Relaxed surfaces of CBeB2N4 (Cm)

Miller indices refer to the conventional cell with roughly a = 8.8 Å, b = 5.1 Å, c = 4.4 Å, beta = 132.3°. A slab's termination, or an adsorbate's site, needn't be the most stable one. Unless it was free, the lattice is the bulk crystal's, which may come from another functional.

A (001) slab (8 B, 4 Be, 4 C and 16 N atoms), relaxed in r2SCAN+rVV10 with the first 16 atoms held:
32
Lattice="5.0205 0 0 -2.445 4.3849 0 0 0 23.1212" pbc="T T F"
N 0.203 2.829 9.934
N 3.849 0.688 9.962
N 1.434 0.753 9.963
B 0.154 1.44 9.952
C 2.61 1.416 9.958
N 2.616 2.766 9.963
B 1.393 3.549 9.952
Be -1.091 3.59 9.951
B 1.398 0.598 13.176
Be 3.934 0.638 13.175
N 1.408 2.121 13.187
N -1.006 2.186 13.187
C 0.17 2.849 13.183
B 2.734 2.873 13.176
N 0.176 4.199 13.187
N -2.237 4.263 13.159
B 2.587 0.012 6.717
N 0.028 1.337 6.723
N 2.635 1.401 6.7
B 3.825 2.12 6.717
Be 1.341 2.161 6.728
N -1.184 3.644 6.722
N 1.421 3.709 6.723
C -2.424 4.372 6.719
N 0.177 1.25 16.425
N 2.785 1.313 16.402
B -1.046 2.033 16.415
Be 1.491 2.073 16.406
N -1.035 3.557 16.422
N 1.57 3.621 16.425
C -2.274 4.284 16.423
B 0.29 4.308 16.415

A (010) slab (10 B, 5 Be, 5 C and 20 N atoms), relaxed in r2SCAN+rVV10:
40
Lattice="4.2902 0 0 -1.4211 6.507 0 0 0 26.0369" pbc="T T F"
N 0.802 3.349 6.797
B 0.204 4.513 7.036
N -0.249 5.481 7.83
C 1.211 2.939 8.023
Be 0.818 0.515 8.103
N 1.929 1.76 8.107
N 0.843 3.665 9.141
B 0.054 4.876 9.149
N 3.922 0.534 9.267
B 2.798 1.489 9.281
C 0.05 0.036 10.455
N 2.495 2.106 10.496
Be 1.441 3.188 10.494
N -0.395 5.484 10.455
N 3.858 0.492 11.633
B 2.948 1.627 11.709
B 0.136 4.924 11.792
N 1.077 3.821 11.854
N 2.461 2.217 13.018
C 1.528 3.311 13.018
N -0.277 5.443 13.018
Be -1.368 6.478 13.018
N 1.077 3.821 14.183
B 0.136 4.924 14.245
B 2.948 1.627 14.328
N 3.858 0.492 14.404
N 2.495 2.106 15.541
Be 1.441 3.188 15.543
C 0.05 0.036 15.582
N -0.395 5.484 15.581
N 3.922 0.534 16.77
B 2.798 1.489 16.756
N 0.843 3.665 16.896
B 0.054 4.876 16.888
Be 0.818 0.515 17.934
N 1.929 1.76 17.93
C 1.211 2.939 18.014
N -0.249 5.481 18.207
B 0.204 4.513 19.001
N 0.802 3.349 19.24

A (10-1) slab (24 B, 12 Be, 12 C and 48 N atoms), relaxed in r2SCAN+rVV10 with the first 36 atoms held:
96
Lattice="6.6604 0 0 0 10.1705 0 0 0 25.9942" pbc="T T F"
N 0.451 2.543 10.828
N 0.451 7.628 10.828
N 0.376 0 10.901
N 0.376 5.085 10.901
C 5.777 0 11.593
Be 5.806 2.543 11.569
C 5.777 5.085 11.593
Be 5.806 7.628 11.569
N 5.186 1.167 11.925
N 5.186 3.918 11.925
N 5.186 6.252 11.925
N 5.186 9.003 11.925
B 3.91 1.223 12.619
B 3.91 3.862 12.619
B 3.91 6.308 12.619
B 3.91 8.947 12.619
N 3.323 0 12.924
N 3.323 5.085 12.924
N 3.248 2.543 12.997
N 3.248 7.628 12.997
Be 2.018 0 13.665
C 1.989 2.543 13.689
Be 2.018 5.085 13.665
C 1.989 7.628 13.689
N 1.398 1.375 14.021
N 1.398 3.71 14.021
N 1.398 6.461 14.021
N 1.398 8.795 14.021
B 0.122 1.319 14.714
B 0.122 3.766 14.714
B 0.122 6.405 14.714
B 0.122 8.851 14.714
N 6.196 2.543 15.019
N 6.196 7.628 15.019
N 6.121 0 15.093
N 6.121 5.085 15.093
N 1.267 0 7.579
C 0.044 0 7.986
N 3.963 0 8.214
N 6.085 1.204 8.226
C 0.078 5.085 8.209
N 3.933 5.085 8.186
N 6.085 8.967 8.226
B 4.648 1.21 8.328
B 4.634 3.868 8.317
N 6.108 3.912 8.257
B 4.634 6.302 8.317
N 6.108 6.259 8.257
B 4.648 8.961 8.328
Be 2.479 0 8.724
Be 0.092 2.53 8.739
N 3.978 2.546 8.656
Be 0.092 7.64 8.739
N 3.978 7.624 8.656
Be 2.511 5.085 8.884
C 2.781 2.536 9.363
C 2.781 7.634 9.363
N 2.222 1.351 9.691
N 2.219 3.729 9.703
N 2.219 6.441 9.703
N 2.222 8.819 9.691
B 1.047 1.291 10.519
B 1.046 3.791 10.533
B 1.046 6.38 10.533
B 1.047 8.88 10.519
C 4.859 0 15.782
Be 4.89 2.543 15.771
C 4.866 5.085 15.803
Be 4.89 7.628 15.771
N 4.269 1.164 16.103
N 4.275 3.922 16.137
N 4.275 6.248 16.137
N 4.269 9.006 16.103
B 3.021 1.214 16.841
B 3.021 8.957 16.841
B 3.035 3.867 16.9
B 3.035 6.304 16.9
N 2.42 0 17.153
N 2.374 2.54 17.213
N 2.374 7.631 17.213
N 2.471 5.085 17.29
Be 1.098 0 17.894
C 1.15 2.509 17.903
C 1.15 7.661 17.903
Be 1.157 5.085 18.058
N 0.492 1.399 18.202
N 0.492 8.772 18.202
N 0.535 3.679 18.312
N 0.535 6.491 18.312
B 5.772 1.309 18.865
B 5.999 3.303 18.886
B 5.999 6.868 18.886
B 5.772 8.862 18.865
N 5.298 0 18.96
N 5.04 2.521 19.257
N 5.04 7.649 19.257

A (111) slab (12 B, 6 Be, 6 C and 24 N atoms), relaxed in r2SCAN+rVV10 with the first 16 atoms held:
48
Lattice="5.0205 0 0 -0.1351 6.6519 0 0 0 25.464" pbc="T T F"
B 1.263 3.004 10.981
Be 3.799 2.97 10.961
N 0.073 3.642 11.315
N 2.486 3.685 11.371
B 0.024 4.85 12.004
C 2.479 4.867 12.021
N 1.304 5.445 12.346
N 3.718 5.502 12.378
Be 1.359 0.153 13.086
B 3.843 0.188 13.107
N 2.653 0.826 13.441
N 0.046 0.868 13.496
B 2.604 2.033 14.129
C 0.039 2.051 14.147
N 3.884 2.628 14.472
N 1.278 2.685 14.503
Be 3.667 1.903 6.636
B 1.379 2.052 6.693
N 0.06 2.511 6.925
N 2.507 2.761 7.126
B 0 3.783 7.646
C 2.479 3.942 7.749
N 1.259 4.448 8.008
N 3.722 4.517 8.065
Be 1.204 5.806 8.784
B 3.719 5.844 8.833
N 2.513 6.437 9.189
N -0.092 6.533 9.195
B 2.596 1.008 9.867
C 0.036 1.053 9.869
N 3.875 1.623 10.184
N 1.272 1.673 10.225
B 1.268 4.034 15.227
Be 3.81 3.993 15.217
N 0.082 4.708 15.488
N 2.491 4.678 15.65
C 2.488 5.849 16.333
B 0.032 5.855 16.285
N 1.316 6.42 16.675
N 3.719 6.478 16.677
Be 1.383 1.067 17.538
B 3.856 1.128 17.464
N 0.05 1.838 17.721
N 2.689 1.719 17.971
C 0.075 3.091 18.316
B 2.637 3.057 18.465
N 1.278 3.694 18.594
N 3.94 3.768 18.593
